Relaxed structures: Li2SeI6

Sheets with different numbers of (0001) layers were taken from layered Li2SeI6, stacked as in the bulk. Indices refer to the conventional cell of the ordered crystal (R-3). Each sheet stands free in vacuum, and its atoms and in-plane lattice relaxed.

Li2SeI6 (R-3), relaxed in rVV10 (our DFT code):
{"group": "R-3", "cell": {"a": 7.223, "c": 19.827}, "sites": [["I", "18f", 0.0038, 0.6579, 0.7516], ["Li", "6c", 0, 0, 0.3311], ["Se", "3a", 0, 0, 0]]}

Li2SeI6 (R-3), relaxed in r2SCAN+D3(BJ) (our DFT code):
{"group": "R-3", "cell": {"a": 7.162, "c": 20.097}, "sites": [["I", "18f", 0.0068, 0.3237, 0.0823], ["Li", "6c", 0, 0, 0.3316], ["Se", "3a", 0, 0, 0]]}

A sheet of Li2SeI6 (R-3), 1 layer, relaxed in HSE06+D3 (VASP):
9
Lattice="7.1566 0 0 -3.5783 6.1978 0 0 0 16.3695" pbc="T T F"
I 4.891 0 6.546
I 1.133 1.962 6.546
I -2.446 4.236 6.546
Se 0 0 8.185
Li 3.578 2.066 8.185
Li 0 4.132 8.185
I 2.265 0 9.824
I -1.133 1.962 9.824
I 2.446 4.236 9.824

A sheet of Li2SeI6 (R-3), 1 layer, relaxed in rVV10 (our DFT code):
9
Lattice="7.1829 0 0 -3.5914 6.2205 0 0 0 16.3695" pbc="T T F"
I 4.847 0 6.495
I 1.168 2.023 6.495
I -2.423 4.197 6.495
Se 0 0 8.185
Li 3.591 2.074 8.185
Li 0 4.147 8.185
I 2.336 0 9.874
I -1.168 2.023 9.874
I 2.423 4.197 9.874

A sheet of Li2SeI6 (R-3), 1 layer, relaxed in r2SCAN+D3(BJ) (our DFT code):
9
Lattice="7.1651 0 0 -3.5826 6.2052 0 0 0 16.3695" pbc="T T F"
I 4.873 0 6.529
I 1.146 1.985 6.529
I -2.436 4.22 6.529
Se 0 0 8.185
Li 3.583 2.068 8.185
Li 0 4.137 8.185
I 2.292 0 9.84
I -1.146 1.985 9.84
I 2.436 4.22 9.84

A sheet of Li2SeI6 (R-3), 2 layers, relaxed in HSE06+D3 (VASP):
18
Lattice="7.1579 0 0 -3.5789 6.1989 0 0 0 22.9788" pbc="T T F"
I 4.887 0.012 6.455
I 1.146 1.961 6.455
I 4.704 4.226 6.455
Se 0 0 8.073
Li 3.579 2.066 8.142
Li 0 4.133 8.123
I -1.114 1.97 9.724
I 2.43 4.249 9.724
I -1.316 6.179 9.724
I 4.693 0.097 13.254
I 1.316 2.086 13.254
I 4.728 4.016 13.254
Li 0 0 14.837
Se 3.579 2.066 14.906
Li 0 4.133 14.856
I 2.433 0.105 16.524
I 5.85 2.054 16.524
I 2.454 4.04 16.524

A sheet of Li2SeI6 (R-3), 2 layers, relaxed in rVV10 (our DFT code):
18
Lattice="7.1983 0 0 -3.5991 6.2339 0 0 0 22.9788" pbc="T T F"
I 4.85 0.021 6.475
I 1.192 2.023 6.475
I 4.755 4.19 6.475
Li 0 4.156 8.126
Se 0 0 8.156
Li 3.599 2.078 8.175
I -1.133 2.042 9.852
I 2.397 4.232 9.852
I -1.264 6.194 9.852
I 4.732 0.036 13.127
I 1.264 2.118 13.127
I 4.801 4.08 13.127
Li 0 0 14.803
Se 3.599 2.078 14.823
Li 0 4.156 14.853
I 2.407 0.055 16.504
I 5.947 2.057 16.504
I 2.444 4.122 16.504

A sheet of Li2SeI6 (R-3), 2 layers, relaxed in r2SCAN+D3(BJ) (our DFT code):
18
Lattice="7.1626 0 0 -3.5813 6.203 0 0 0 22.9788" pbc="T T F"
I 4.864 0.016 6.472
I 1.163 1.982 6.472
I 4.716 4.204 6.472
Se 0 0 8.12
Li 3.581 2.068 8.148
Li 0 4.135 8.111
I -1.119 1.996 9.782
I 2.412 4.236 9.782
I -1.293 6.174 9.782
I 4.7 0.072 13.197
I 1.293 2.097 13.197
I 4.751 4.034 13.197
Li 0 0 14.831
Se 3.581 2.068 14.859
Li 0 4.135 14.868
I 2.418 0.085 16.507
I 5.88 2.051 16.507
I 2.446 4.066 16.507

A sheet of Li2SeI6 (R-3), 3 layers, relaxed in HSE06+D3 (VASP):
27
Lattice="7.156 0 0 -3.578 6.1973 0 0 0 29.5882" pbc="T T F"
I 4.887 0.016 6.361
I 1.148 1.957 6.361
I 4.699 4.224 6.361
Se 0 0 7.983
Li 3.578 2.066 8.048
Li 0 4.132 8.002
I -1.112 1.97 9.629
I 2.427 4.249 9.629
I -1.316 6.175 9.629
I 4.685 0.088 13.166
I 1.311 2.096 13.166
I 4.737 4.014 13.166
Li 0 0 14.779
Se 3.578 2.066 14.794
Li 0 4.132 14.809
I 2.419 0.118 16.422
I 5.845 2.036 16.422
I 2.471 4.044 16.422
I 1.112 2.161 19.959
I -2.262 4.154 19.959
I 1.151 6.079 19.959
Li 3.578 2.066 21.54
Li 0 0 21.586
Se 0 4.132 21.605
I -1.148 2.174 23.227
I 2.269 4.116 23.227
I -1.121 6.104 23.227

A sheet of Li2SeI6 (R-3), 3 layers, relaxed in rVV10 (our DFT code):
27
Lattice="7.2075 0 0 -3.6037 6.2419 0 0 0 29.5882" pbc="T T F"
I 4.857 0.021 6.475
I 1.193 2.025 6.475
I 4.761 4.196 6.475
Li 0 4.161 8.126
Se 0 0 8.153
Li 3.604 2.081 8.174
I -1.135 2.043 9.848
I 2.402 4.238 9.848
I -1.267 6.203 9.848
I 4.729 0.022 13.109
I 1.258 2.136 13.109
I 4.824 4.084 13.109
Li 0 0 14.748
Se 3.604 2.081 14.794
Li 0 4.161 14.841
I 2.383 0.077 16.479
I 5.949 2.025 16.479
I 2.479 4.14 16.479
I 1.135 2.119 19.74
I -2.337 4.2 19.74
I 1.202 6.165 19.74
Li 3.604 2.081 21.414
Se 0 4.161 21.435
Li 0 0 21.462
I -1.193 2.136 23.114
I 2.35 4.14 23.114
I -1.157 6.207 23.114

A sheet of Li2SeI6 (R-3), 3 layers, relaxed in r2SCAN+D3(BJ) (our DFT code):
27
Lattice="7.1651 0 0 -3.5825 6.2051 0 0 0 29.5882" pbc="T T F"
I 4.866 0.017 6.456
I 1.164 1.982 6.456
I 4.717 4.206 6.456
Se 0 0 8.1
Li 3.583 2.068 8.133
Li 0 4.137 8.094
I -1.118 1.996 9.762
I 2.413 4.239 9.762
I -1.295 6.175 9.762
I 4.69 0.059 13.144
I 1.288 2.114 13.144
I 4.769 4.032 13.144
Li 0 0 14.755
Se 3.583 2.068 14.794
Li 0 4.137 14.833
I 2.396 0.105 16.444
I 5.877 2.022 16.444
I 2.475 4.078 16.444
I 1.118 2.141 19.826
I -2.288 4.167 19.826
I 1.17 6.103 19.826
Li 0 0 21.494
Li 3.583 2.068 21.455
Se 0 4.137 21.488
I -1.164 2.155 23.132
I 2.299 4.12 23.132
I -1.135 6.136 23.132
